Relaxed structures from a DFT study of an adlayer of CH3O on Si-terminated tetragonal MoSi2(112)

They can include metastable forms and reference structures, such as a clean host or a free molecule. Learned potentials proposed many of the starting structures, and made any amorphous part.

A slab (C12H36Mo24O12Si60), relaxed in rev-vdW-DF2 with the first 48 atoms held:
144
Lattice="12.8556 0 0 -3.222 9.6417 0 0 0 25" pbc="T T F"
Si 3.178 3.18 6
Si 9.606 3.18 6
Si -0.039 6.394 6
Si 6.389 6.394 6
Si 3.172 9.608 6
Si 9.6 9.608 6
Si 5.609 2.397 6.673
Si 12.036 2.397 6.673
Si 2.392 5.611 6.673
Si 8.82 5.611 6.673
Si -0.825 8.825 6.673
Si 5.603 8.825 6.673
Mo 1.581 1.583 7.321
Mo 8.009 1.583 7.321
Mo 4.793 4.797 7.321
Mo 11.22 4.797 7.321
Mo 1.576 8.011 7.321
Mo 8.004 8.011 7.321
Si 3.982 0.769 7.968
Si 10.41 0.769 7.968
Si 0.765 3.983 7.968
Si 7.193 3.983 7.968
Si 3.977 7.197 7.968
Si 10.404 7.197 7.968
Si 3.196 3.199 8.641
Si 9.624 3.199 8.641
Si -0.02 6.413 8.641
Si 6.407 6.413 8.641
Si 3.191 9.627 8.641
Si 9.619 9.627 8.641
Mo 5.597 2.385 9.289
Mo 12.024 2.385 9.289
Mo 2.38 5.599 9.289
Mo 8.808 5.599 9.289
Mo -0.836 8.813 9.289
Mo 5.591 8.813 9.289
Si 1.57 1.571 9.937
Si 7.997 1.571 9.937
Si 4.781 4.785 9.937
Si 11.209 4.785 9.937
Si 1.564 7.999 9.937
Si 7.992 7.999 9.937
Si 4 0.787 10.609
Si 10.428 0.787 10.609
Si 0.784 4.001 10.609
Si 7.212 4.001 10.609
Si 3.995 7.215 10.609
Si 10.423 7.215 10.609
Mo 3.183 3.181 11.243
Mo 9.613 3.193 11.213
Mo 6.39 6.395 11.238
Mo 9.606 9.61 11.228
Mo -0.024 6.422 11.3
Mo 3.196 9.62 11.259
Si 5.631 2.365 11.889
Si 11.966 2.424 11.888
Si -0.815 8.797 11.877
Si 5.559 8.831 11.91
Si 2.401 5.597 11.985
Si 8.829 5.56 12.029
Si 8.046 1.622 12.518
Si 11.198 4.79 12.526
Si 1.607 8.023 12.542
Si 1.562 1.559 12.674
Si 4.784 4.778 12.71
Si 7.966 7.988 12.673
Mo 4.016 0.797 13.124
Mo 10.433 0.823 13.159
Mo 0.787 3.99 13.165
Mo 7.223 3.98 13.207
Mo 4.018 7.236 13.184
Mo -2.402 7.276 13.204
Si 9.531 9.58 13.729
Si 3.166 3.161 13.789
Si 6.379 6.362 13.76
Si -0.304 6.172 13.92
Si 2.841 9.318 14.153
Si -0.967 9.285 14.444
Si -0.5 2.233 14.458
Si 5.449 2.648 14.496
Si 5.956 8.678 14.53
Si 9.075 2.45 14.615
Si 8.357 5.156 15.091
O 3.093 6.14 15.136
O 9.41 6.545 15.127
Si 1.78 5.017 15.174
O 9.688 4.038 15.476
O 0.46 6.208 15.628
O 3.165 9.25 15.817
H 9.894 8.341 16.031
O 8.738 1.661 16.065
O -0.398 2.11 16.136
O 5.372 2.402 16.146
H -1.204 4.368 16.064
H 4.923 5.874 16.095
O 6.277 8.374 16.148
O -1.2 9.459 16.114
C 9.302 7.454 16.245
C 3.94 6.33 16.289
H 11.184 0.466 16.362
H 3.346 1.419 16.384
H 4.058 7.404 16.422
H 8.253 7.728 16.405
C 10.66 4.28 16.519
O 7.523 5.321 16.541
H 1.215 9.15 16.529
O 2.022 4.249 16.624
H -0.538 7.652 16.749
C 2.46 0.964 16.85
C 11.869 1.101 16.945
H 1.652 1.703 16.876
C 0.073 6.76 16.913
C 2.242 9.268 16.892
H 10.395 5.215 17.018
H 7.697 3.158 17.081
H 5.63 4.22 17.116
C 5.081 3.276 17.22
H 10.641 3.452 17.235
H 3.494 5.87 17.181
H 9.722 6.996 17.156
C 8.171 2.188 17.251
H 4.004 3.491 17.256
H 12.662 0.479 17.393
C 5.815 8.703 17.436
H 4.832 9.185 17.399
H 5.533 0.567 17.453
H -0.49 6.004 17.472
H 0.982 7.022 17.464
H 7.402 1.497 17.622
H 2.487 8.429 17.569
H 11.3 1.578 17.762
H 0.348 3.846 17.798
H 2.713 0.639 17.875
C 1.413 4.111 17.888
C 7.766 5.472 17.929
H 6.522 9.387 17.935
H 8.95 2.288 18.032
H 5.742 7.778 18.036
H 5.386 2.783 18.16
H 7.76 6.535 18.213
H 8.719 5.024 18.252
H 1.918 3.292 18.425
H 1.519 5.028 18.494
H 6.959 4.965 18.483

A slab (C13H39Mo24O13Si60), relaxed in rev-vdW-DF2 with the first 48 atoms held:
149
Lattice="12.8556 0 0 -3.222 9.6417 0 0 0 25" pbc="T T F"
Si 3.178 3.18 6
Si 9.606 3.18 6
Si -0.039 6.394 6
Si 6.389 6.394 6
Si 3.172 9.608 6
Si 9.6 9.608 6
Si 5.609 2.397 6.673
Si 12.036 2.397 6.673
Si 2.392 5.611 6.673
Si 8.82 5.611 6.673
Si -0.825 8.825 6.673
Si 5.603 8.825 6.673
Mo 1.581 1.583 7.321
Mo 8.009 1.583 7.321
Mo 4.793 4.797 7.321
Mo 11.22 4.797 7.321
Mo 1.576 8.011 7.321
Mo 8.004 8.011 7.321
Si 3.982 0.769 7.968
Si 10.41 0.769 7.968
Si 0.765 3.983 7.968
Si 7.193 3.983 7.968
Si 3.977 7.197 7.968
Si 10.404 7.197 7.968
Si 3.196 3.199 8.641
Si 9.624 3.199 8.641
Si -0.02 6.413 8.641
Si 6.407 6.413 8.641
Si 3.191 9.627 8.641
Si 9.619 9.627 8.641
Mo 5.597 2.385 9.289
Mo 12.024 2.385 9.289
Mo 2.38 5.599 9.289
Mo 8.808 5.599 9.289
Mo -0.836 8.813 9.289
Mo 5.591 8.813 9.289
Si 1.57 1.571 9.937
Si 7.997 1.571 9.937
Si 4.781 4.785 9.937
Si 11.209 4.785 9.937
Si 1.564 7.999 9.937
Si 7.992 7.999 9.937
Si 4 0.787 10.609
Si 10.428 0.787 10.609
Si 0.784 4.001 10.609
Si 7.212 4.001 10.609
Si 3.995 7.215 10.609
Si 10.423 7.215 10.609
Mo 3.189 3.164 11.22
Mo -0.042 6.418 11.244
Mo 6.393 6.398 11.247
Mo 3.182 9.614 11.237
Mo 9.597 9.625 11.242
Mo 9.656 3.193 11.367
Si 5.622 2.351 11.876
Si 2.405 5.605 11.937
Si 5.539 8.818 11.892
Si 12.019 2.404 11.975
Si 8.832 5.607 11.979
Si -0.827 8.812 11.958
Si 1.661 1.547 12.622
Si 7.963 1.529 12.592
Si -1.557 4.883 12.602
Si 1.589 8.03 12.623
Si 7.976 8.03 12.59
Si 4.766 4.791 12.679
Mo 10.394 0.704 13.191
Mo 4.062 0.816 13.168
Mo 0.852 4.023 13.176
Mo 7.212 4.012 13.153
Mo 3.983 7.198 13.175
Mo 10.397 7.291 13.18
Si 3.231 3.196 13.733
Si 0.102 6.353 13.773
Si 6.355 6.366 13.76
Si 9.591 9.593 13.756
Si 9.41 3.209 13.874
Si 2.884 9.268 14.268
Si -0.025 2.161 14.516
Si 5.554 2.628 14.467
Si 5.79 8.577 14.471
Si -0.907 8.136 14.92
O 9.871 1.977 14.995
Si 8.281 5.279 15.041
O 3.16 6.012 15.135
O 9.201 6.753 15.124
O -0.063 9.607 15.052
O 9.83 4.421 15.18
Si 1.86 4.861 15.358
H -1.012 4.379 15.659
H 7.892 8.26 15.688
H 8.008 1.428 15.763
H 5.084 5.852 15.903
O 2.649 8.943 15.907
C 8.802 7.764 16.044
H 3.36 1.734 16.087
C 8.963 1.85 16.108
O 5.494 2.313 16.104
C 10.895 4.607 16.142
H 9.597 8.507 16.103
O 5.697 8.745 16.144
C 2.91 0.754 16.233
O -0.129 2.235 16.188
C 4.075 6.159 16.229
H 1.827 0.875 16.38
O 2.587 3.763 16.45
O 0.806 5.611 16.442
H 10.895 5.658 16.443
H 8.775 2.845 16.528
H 4.079 7.21 16.517
O -1.185 7.704 16.497
H 11.507 0.6 16.629
O 7.64 5.171 16.585
H 9.411 1.196 16.858
H 10.729 3.932 16.994
H 8.639 7.34 17.04
H 3.366 0.264 17.102
C 12.094 1.391 17.122
H 5.626 4.12 17.145
H 3.794 5.522 17.076
H 7.043 0.411 17.231
C 2.916 9.429 17.198
C 5.634 3.037 17.307
H 6.391 7.122 17.255
H 1.239 7.439 17.295
C 6.082 8.172 17.37
H 5.298 0.381 17.587
C 1.165 6.378 17.574
H -0.008 0.931 17.785
H 11.416 1.989 17.754
H 6.583 2.76 17.799
C 2.158 3.47 17.763
C -1.465 8.058 17.825
H 6.921 8.74 17.815
H 1.099 3.728 17.918
C 8.211 5.101 17.878
H 3.07 8.569 17.875
H -2.22 8.857 17.896
H 2.278 2.39 17.955
H 4.807 2.762 17.983
H 9.164 5.648 17.963
H 2.124 6.073 18.02
H 5.237 8.219 18.076
H 8.398 4.053 18.172
H 0.387 6.253 18.346
H -1.858 7.17 18.351
H -0.56 8.391 18.358
H 2.772 4.011 18.509
H 7.496 5.53 18.601

A slab (C13H39Mo24O13Si60), relaxed in rev-vdW-DF2 with the first 48 atoms held:
149
Lattice="12.8556 0 0 -3.222 9.6417 0 0 0 25" pbc="T T F"
Si 3.178 3.18 6
Si 9.606 3.18 6
Si -0.039 6.394 6
Si 6.389 6.394 6
Si 3.172 9.608 6
Si 9.6 9.608 6
Si 5.609 2.397 6.673
Si 12.036 2.397 6.673
Si 2.392 5.611 6.673
Si 8.82 5.611 6.673
Si -0.825 8.825 6.673
Si 5.603 8.825 6.673
Mo 1.581 1.583 7.321
Mo 8.009 1.583 7.321
Mo 4.793 4.797 7.321
Mo 11.22 4.797 7.321
Mo 1.576 8.011 7.321
Mo 8.004 8.011 7.321
Si 3.982 0.769 7.968
Si 10.41 0.769 7.968
Si 0.765 3.983 7.968
Si 7.193 3.983 7.968
Si 3.977 7.197 7.968
Si 10.404 7.197 7.968
Si 3.196 3.199 8.641
Si 9.624 3.199 8.641
Si -0.02 6.413 8.641
Si 6.407 6.413 8.641
Si 3.191 9.627 8.641
Si 9.619 9.627 8.641
Mo 5.597 2.385 9.289
Mo 12.024 2.385 9.289
Mo 2.38 5.599 9.289
Mo 8.808 5.599 9.289
Mo -0.836 8.813 9.289
Mo 5.591 8.813 9.289
Si 1.57 1.571 9.937
Si 7.997 1.571 9.937
Si 4.781 4.785 9.937
Si 11.209 4.785 9.937
Si 1.564 7.999 9.937
Si 7.992 7.999 9.937
Si 4 0.787 10.609
Si 10.428 0.787 10.609
Si 0.784 4.001 10.609
Si 7.212 4.001 10.609
Si 3.995 7.215 10.609
Si 10.423 7.215 10.609
Mo 3.187 3.175 11.22
Mo 6.39 6.396 11.233
Mo 9.612 9.624 11.248
Mo 9.644 3.195 11.348
Mo -0.053 6.409 11.264
Mo 3.185 9.615 11.258
Si 5.624 2.366 11.864
Si 2.394 5.613 11.943
Si 5.562 8.816 11.856
Si 12.031 2.402 11.965
Si 8.822 5.617 11.967
Si -0.827 8.807 11.972
Si 1.668 1.561 12.596
Si 7.978 8.033 12.595
Si 7.964 1.536 12.697
Si 4.756 4.791 12.706
Si -1.586 4.872 12.664
Si 1.592 8.047 12.652
Mo 10.41 0.708 13.113
Mo 7.209 4.022 13.146
Mo 4.056 0.835 13.151
Mo 0.839 4.027 13.205
Mo 3.978 7.215 13.166
Mo 10.383 7.296 13.209
Si 6.31 6.438 13.721
Si 3.212 3.203 13.75
Si 0.091 6.38 13.791
Si 9.605 9.628 13.771
Si 9.445 3.405 13.889
Si 3.025 9.446 14.101
Si 5.554 2.666 14.442
Si 5.647 8.765 14.445
Si 0.061 2.179 14.604
O 10.24 2.141 14.755
Si -0.957 8.168 14.946
Si 8.087 5.311 15.111
O 0.016 9.562 15.059
O 3.133 6.096 15.172
O 8.997 6.79 15.165
O 9.605 4.411 15.421
Si 1.844 4.928 15.401
H 8.404 8.727 15.619
H -1.211 4.393 15.783
O 2.98 9.545 15.803
H 2.234 1.53 15.911
H 8.75 1.439 16.001
C 9.816 1.703 16.048
O 5.433 2.72 16.115
H 4.694 5.003 16.067
H 4.841 6.785 16.125
C 8.583 7.768 16.13
O 5.735 8.517 16.106
C 3.049 0.84 16.154
C 4.15 5.948 16.198
H 10.406 0.817 16.287
H 3.971 1.409 16.273
O -0.131 2.228 16.272
O 2.556 3.699 16.332
C 10.73 4.767 16.253
H 10.773 5.857 16.339
H 1.666 7.984 16.271
O -1.379 7.867 16.523
O 7.338 5.264 16.605
O 0.955 5.706 16.633
H 7.642 7.465 16.592
H 7.418 2.786 16.733
C 2.382 8.668 16.742
H 0.307 0.264 16.845
H 9.988 2.482 16.801
H 9.375 7.888 16.875
H 2.828 0.303 17.077
C 6.414 2.547 17.111
H 10.593 4.295 17.236
H 3.678 5.969 17.193
C -0.01 1.228 17.268
H 3.141 8.056 17.25
C 5.571 8.918 17.433
H 8.067 0.1 17.533
H 6.402 1.507 17.473
H 1.865 9.273 17.51
H 4.07 3.369 17.68
C 2.996 3.586 17.674
H 11.883 1.093 17.791
H 0.511 3.999 17.769
C 0.466 5.096 17.815
H 6.19 3.227 17.949
C 7.941 5.264 17.887
C -0.99 7.926 17.877
H 6.536 9.235 17.873
H 0.738 1.548 18.012
H -0.581 5.379 17.971
H 8.745 6.014 17.98
H 0.095 7.801 18.003
H 5.205 8.061 18.027
H 8.365 4.273 18.128
H 2.464 2.753 18.168
H 2.821 4.494 18.268
H -1.304 8.88 18.335
H -1.505 7.119 18.424
H 7.164 5.496 18.632
H 1.035 5.448 18.695

A slab (C13H39Mo24O13Si60), relaxed in rev-vdW-DF2 with the first 48 atoms held:
149
Lattice="12.8556 0 0 -3.222 9.6417 0 0 0 25" pbc="T T F"
Si 3.178 3.18 6
Si 9.606 3.18 6
Si -0.039 6.394 6
Si 6.389 6.394 6
Si 3.172 9.608 6
Si 9.6 9.608 6
Si 5.609 2.397 6.673
Si 12.036 2.397 6.673
Si 2.392 5.611 6.673
Si 8.82 5.611 6.673
Si -0.825 8.825 6.673
Si 5.603 8.825 6.673
Mo 1.581 1.583 7.321
Mo 8.009 1.583 7.321
Mo 4.793 4.797 7.321
Mo 11.22 4.797 7.321
Mo 1.576 8.011 7.321
Mo 8.004 8.011 7.321
Si 3.982 0.769 7.968
Si 10.41 0.769 7.968
Si 0.765 3.983 7.968
Si 7.193 3.983 7.968
Si 3.977 7.197 7.968
Si 10.404 7.197 7.968
Si 3.196 3.199 8.641
Si 9.624 3.199 8.641
Si -0.02 6.413 8.641
Si 6.407 6.413 8.641
Si 3.191 9.627 8.641
Si 9.619 9.627 8.641
Mo 5.597 2.385 9.289
Mo 12.024 2.385 9.289
Mo 2.38 5.599 9.289
Mo 8.808 5.599 9.289
Mo -0.836 8.813 9.289
Mo 5.591 8.813 9.289
Si 1.57 1.571 9.937
Si 7.997 1.571 9.937
Si 4.781 4.785 9.937
Si 11.209 4.785 9.937
Si 1.564 7.999 9.937
Si 7.992 7.999 9.937
Si 4 0.787 10.609
Si 10.428 0.787 10.609
Si 0.784 4.001 10.609
Si 7.212 4.001 10.609
Si 3.995 7.215 10.609
Si 10.423 7.215 10.609
Mo 9.597 3.195 11.226
Mo -0.027 6.404 11.237
Mo 9.586 9.61 11.217
Mo 3.208 3.185 11.305
Mo 6.406 6.393 11.273
Mo 3.183 9.627 11.268
Si 11.956 2.424 11.892
Si 5.604 8.814 11.892
Si 5.607 2.382 12.014
Si 2.387 5.607 11.987
Si 8.837 5.553 12.023
Si -0.838 8.77 12.006
Si 11.239 4.793 12.538
Si 1.518 1.5 12.604
Si 8.055 1.644 12.567
Si 4.863 4.81 12.56
Si 1.588 8.046 12.608
Si 8.011 8.013 12.628
Mo 0.773 3.997 13.138
Mo 4.014 7.192 13.145
Mo 10.419 7.228 13.147
Mo 3.981 0.817 13.197
Mo 10.437 0.806 13.163
Mo 7.272 4.022 13.323
Si -0.216 6.306 13.787
Si 6.354 6.341 13.816
Si 3.426 9.482 13.754
Si 9.642 9.532 13.755
Si 2.972 2.961 13.851
Si -0.393 2.138 14.437
Si 6.164 8.605 14.538
Si 9.181 2.445 14.635
Si 5.619 1.589 14.764
Si 1.855 5.061 15.048
O 2.876 6.451 15.023
Si 8.603 5.183 15.113
O 9.607 6.588 15.072
O 6.078 3.129 15.248
O 3.335 3.958 15.374
O 9.896 4.069 15.521
Si 0.314 9.626 15.512
H -1.011 4.731 15.798
H -2.45 8.252 15.96
O 8.471 1.903 16.085
O -0.245 2.109 16.124
C 9.568 7.569 16.121
H 3.928 7.803 16.133
H 8.621 8.124 16.072
C 3.556 6.78 16.237
O 0.676 8.155 16.21
O 6.142 8.765 16.217
O 5.122 0.845 16.331
C 10.974 4.454 16.404
H 4.408 6.096 16.374
H 11.258 0.571 16.537
O 2.387 0.584 16.598
C 3.2 3.29 16.644
C 6.162 3.527 16.619
O 1.294 5.19 16.606
O 7.95 5.544 16.62
H 3.902 2.467 16.689
H 2.191 2.878 16.725
H 5.779 4.552 16.698
H -0.499 6.573 16.761
H 7.005 0.213 16.946
H 7.197 3.477 16.932
C 12.151 1.059 16.959
H 11.24 3.613 17.044
H 10.643 5.305 17.009
H 0.092 0.314 17.091
H 2.87 6.709 17.094
H 6.248 6.868 17.083
H 9.675 7.1 17.108
C -0.109 7.5 17.189
C 5.987 0.294 17.348
H 5.575 2.86 17.253
C 8.967 1.839 17.404
H 3.411 4.021 17.434
C 6.185 7.929 17.353
H -0.957 8.102 17.528
H 9.358 0.836 17.62
H 9.766 2.568 17.595
H 0.557 3.528 17.62
H 2.379 8.946 17.616
C 0.863 4.569 17.789
C 2.545 0.68 18.004
H 11.897 1.479 17.951
C 8.194 5.286 17.977
H 5.292 8.102 17.982
H 7.078 8.183 17.954
H 8.147 2.052 18.113
H 8.862 4.428 18.14
H 0.523 7.258 18.062
H 5.98 0.956 18.23
H 0.003 5.123 18.2
H 2.531 1.736 18.321
H 3.482 0.228 18.368
H 1.705 0.179 18.515
H 7.238 5.075 18.492
H 8.641 6.17 18.47
H 1.665 4.598 18.552

A slab (C13H39Mo24O13Si60), relaxed in rev-vdW-DF2 with the first 48 atoms held:
149
Lattice="12.8556 0 0 -3.222 9.6417 0 0 0 25" pbc="T T F"
Si 3.178 3.18 6
Si 9.606 3.18 6
Si -0.039 6.394 6
Si 6.389 6.394 6
Si 3.172 9.608 6
Si 9.6 9.608 6
Si 5.609 2.397 6.673
Si 12.036 2.397 6.673
Si 2.392 5.611 6.673
Si 8.82 5.611 6.673
Si -0.825 8.825 6.673
Si 5.603 8.825 6.673
Mo 1.581 1.583 7.321
Mo 8.009 1.583 7.321
Mo 4.793 4.797 7.321
Mo 11.22 4.797 7.321
Mo 1.576 8.011 7.321
Mo 8.004 8.011 7.321
Si 3.982 0.769 7.968
Si 10.41 0.769 7.968
Si 0.765 3.983 7.968
Si 7.193 3.983 7.968
Si 3.977 7.197 7.968
Si 10.404 7.197 7.968
Si 3.196 3.199 8.641
Si 9.624 3.199 8.641
Si -0.02 6.413 8.641
Si 6.407 6.413 8.641
Si 3.191 9.627 8.641
Si 9.619 9.627 8.641
Mo 5.597 2.385 9.289
Mo 12.024 2.385 9.289
Mo 2.38 5.599 9.289
Mo 8.808 5.599 9.289
Mo -0.836 8.813 9.289
Mo 5.591 8.813 9.289
Si 1.57 1.571 9.937
Si 7.997 1.571 9.937
Si 4.781 4.785 9.937
Si 11.209 4.785 9.937
Si 1.564 7.999 9.937
Si 7.992 7.999 9.937
Si 4 0.787 10.609
Si 10.428 0.787 10.609
Si 0.784 4.001 10.609
Si 7.212 4.001 10.609
Si 3.995 7.215 10.609
Si 10.423 7.215 10.609
Mo 9.614 3.182 11.226
Mo -0.043 6.395 11.231
Mo 6.391 6.411 11.236
Mo 9.606 9.63 11.236
Mo 3.188 3.182 11.253
Mo 3.185 9.612 11.262
Si 5.592 2.374 11.88
Si 5.604 8.818 11.899
Si 11.971 2.43 12.028
Si 8.836 5.542 12.022
Si 2.386 5.614 11.951
Si -0.819 8.798 11.954
Si 1.637 1.592 12.548
Si 8.019 1.609 12.506
Si -1.613 4.828 12.582
Si 4.798 4.794 12.65
Si 1.577 7.987 12.698
Si 7.994 8.062 12.655
Mo 4.021 0.799 13.148
Mo 10.361 0.823 13.243
Mo 0.839 4.01 13.249
Mo 7.179 3.995 13.155
Mo 4.014 7.191 13.16
Mo 10.404 7.263 13.169
Si -0.006 6.338 13.723
Si 6.371 6.475 13.739
Si 9.642 9.599 13.718
Si 3.164 3.175 13.803
Si 3.129 9.573 13.792
Si 8.85 2.621 14.541
Si 5.453 2.727 14.495
Si 5.517 8.898 14.555
Si 0.125 2.134 14.845
Si -0.974 8.112 14.943
O -0.012 9.511 15.022
Si 8.229 5.17 15.059
O 3.424 6.071 15.078
O 9.199 6.606 15.125
O 11.276 1.852 15.267
Si 1.865 5.306 15.326
O 9.654 4.117 15.371
H 5.053 4.884 15.62
H 9.168 8.555 15.751
O 8.398 1.811 15.932
H -1.176 4.191 15.863
C 4.486 5.741 15.999
C 8.719 7.604 16.034
H 7.627 7.691 15.962
O 5.628 2.624 16.146
H 5.14 6.604 16.075
C 3.632 0.477 16.249
H 3.251 1.503 16.246
O 1.185 6.635 16.199
O 5.161 8.646 16.188
H 4.727 0.475 16.278
O 0.877 2.009 16.33
C 10.708 4.413 16.322
H 2.643 8.126 16.372
H 10.046 0.768 16.483
C 11.056 1.164 16.506
O 7.443 5.218 16.547
H 10.654 5.487 16.522
O -1.445 7.921 16.512
H 11.775 0.351 16.64
O 2.193 4.346 16.674
H 4.076 5.489 16.982
C 2.04 7.449 16.999
H 9.019 7.375 17.063
H 0.001 9.573 17.102
H 3.909 3.194 17.184
H 10.559 3.835 17.244
H 11.162 1.866 17.347
C 8.099 2.189 17.255
H 7.642 3.176 17.293
H 0.866 0.211 17.397
C 4.953 2.894 17.351
C 0.945 1.299 17.545
C 5.626 8.529 17.509
H 2.736 6.853 17.614
H 6.711 8.694 17.61
H 7.381 1.462 17.665
H -0.457 6.55 17.716
H 1.419 8.043 17.684
H 0.452 4.014 17.777
C -1.162 7.389 17.783
H 9.009 2.171 17.885
H 5.467 3.713 17.883
C 1.488 4.379 17.896
C 7.811 5.434 17.896
H 5.401 7.517 17.892
H 1.914 1.512 18.022
H 4.984 1.998 18
H 8.895 5.329 18.073
H 0.158 1.626 18.245
H 7.497 6.438 18.224
H -2.104 7.045 18.247
H 5.108 9.258 18.151
H 1.452 5.387 18.339
H -0.735 8.167 18.444
H 7.296 4.7 18.537
H 2.003 3.713 18.608

A slab (C14H42Mo24O14Si60), relaxed in rev-vdW-DF2 with the first 48 atoms held:
154
Lattice="12.8556 0 0 -3.222 9.6417 0 0 0 25" pbc="T T F"
Si 3.178 3.18 6
Si 9.606 3.18 6
Si -0.039 6.394 6
Si 6.389 6.394 6
Si 3.172 9.608 6
Si 9.6 9.608 6
Si 5.609 2.397 6.673
Si 12.036 2.397 6.673
Si 2.392 5.611 6.673
Si 8.82 5.611 6.673
Si -0.825 8.825 6.673
Si 5.603 8.825 6.673
Mo 1.581 1.583 7.321
Mo 8.009 1.583 7.321
Mo 4.793 4.797 7.321
Mo 11.22 4.797 7.321
Mo 1.576 8.011 7.321
Mo 8.004 8.011 7.321
Si 3.982 0.769 7.968
Si 10.41 0.769 7.968
Si 0.765 3.983 7.968
Si 7.193 3.983 7.968
Si 3.977 7.197 7.968
Si 10.404 7.197 7.968
Si 3.196 3.199 8.641
Si 9.624 3.199 8.641
Si -0.02 6.413 8.641
Si 6.407 6.413 8.641
Si 3.191 9.627 8.641
Si 9.619 9.627 8.641
Mo 5.597 2.385 9.289
Mo 12.024 2.385 9.289
Mo 2.38 5.599 9.289
Mo 8.808 5.599 9.289
Mo -0.836 8.813 9.289
Mo 5.591 8.813 9.289
Si 1.57 1.571 9.937
Si 7.997 1.571 9.937
Si 4.781 4.785 9.937
Si 11.209 4.785 9.937
Si 1.564 7.999 9.937
Si 7.992 7.999 9.937
Si 4 0.787 10.609
Si 10.428 0.787 10.609
Si 0.784 4.001 10.609
Si 7.212 4.001 10.609
Si 3.995 7.215 10.609
Si 10.423 7.215 10.609
Mo 3.178 3.182 11.221
Mo 9.611 3.187 11.247
Mo -0.037 6.391 11.232
Mo 6.401 6.399 11.224
Mo 9.609 9.614 11.226
Mo 3.183 9.629 11.251
Si 5.592 8.835 11.836
Si 12.035 2.41 11.873
Si 8.81 5.58 12.002
Si -0.836 8.728 11.965
Si 5.538 2.417 12.073
Si 2.358 5.564 12.051
Si 1.584 1.608 12.531
Si 4.841 4.816 12.534
Si 1.609 8.041 12.524
Si 8.037 1.616 12.64
Si 11.234 4.818 12.603
Si 8.006 8.004 12.659
Mo 10.425 0.777 13.08
Mo 4.027 7.22 13.122
Mo 3.916 0.774 13.183
Mo 10.41 7.225 13.208
Mo 0.8 3.992 13.27
Mo 7.275 4.034 13.288
Si 12.78 0.002 13.72
Si 6.333 6.353 13.746
Si 9.686 3.161 13.798
Si 3.258 9.473 13.756
Si 5.893 8.729 14.392
Si -0.782 2.374 14.503
Si -0.536 5.886 14.521
Si 2.626 2.444 14.606
Si -0.847 8.757 14.611
Si 5.32 1.4 15.025
O 3.114 6.41 14.997
O 6.492 2.679 15.124
Si 2.139 4.992 15.109
O 0.332 7.43 15.088
O 9.155 6.671 15.208
O 3.529 3.911 15.372
Si 8.173 5.268 15.476
H 2.127 8.299 15.588
H 8.424 2.695 15.895
H 9.365 8.615 15.934
O -1.097 5.232 15.954
H 7.561 1.163 16.076
O 2.259 1.761 16.078
O 12.008 1.913 16.117
C 7.453 2.254 16.114
H 4.874 6.42 16.075
C 8.789 7.714 16.142
H 3.92 7.916 16.149
H 7.72 7.909 16.056
C 1.219 7.957 16.09
O 5.777 8.844 16.087
C 3.866 6.828 16.151
O -1.508 8.823 16.165
H 9.92 1.052 16.289
H 5.353 4.161 16.33
O 6.811 5.765 16.392
H 0.743 8.826 16.532
O 5.079 1.038 16.641
C 4.329 3.897 16.595
O 1.598 5.164 16.685
O 9.061 4.603 16.758
H 1.437 7.204 16.837
C 9.637 0.18 16.889
H 10.594 3.215 16.877
H 4.27 2.901 17.038
H 1.086 3.196 16.986
H 7.113 2.567 17.108
H 3.388 6.505 17.081
H -2.118 6.617 17.116
C 1.639 2.291 17.225
C 11.455 2.624 17.204
C -1.305 5.889 17.178
H 9.024 7.397 17.172
H 3.927 4.634 17.285
H 7.332 9.416 17.35
H -0.394 6.405 17.502
C -1.21 9.025 17.522
H 3.393 9.532 17.491
H 0.934 1.562 17.633
H -0.671 3.316 17.648
H 6.104 7.245 17.639
H 2.689 0.234 17.674
H 8.949 0.481 17.698
C 6.622 6.277 17.707
C 5.735 0.495 17.765
H -1.56 5.144 17.946
H 11.165 1.897 17.984
H 2.403 2.51 17.997
H -0.753 8.137 17.984
C 8.723 4.216 18.068
C 1.676 5.201 18.086
H -2.155 9.222 18.058
H 7.639 4.165 18.245
H 9.139 3.217 18.284
H 5.991 5.578 18.287
H 7.562 6.426 18.254
H 1.804 9.492 18.312
H 6.062 1.296 18.453
H 0.813 4.673 18.524
H 2.586 4.729 18.486
H 1.645 6.244 18.455
H 9.158 4.927 18.796
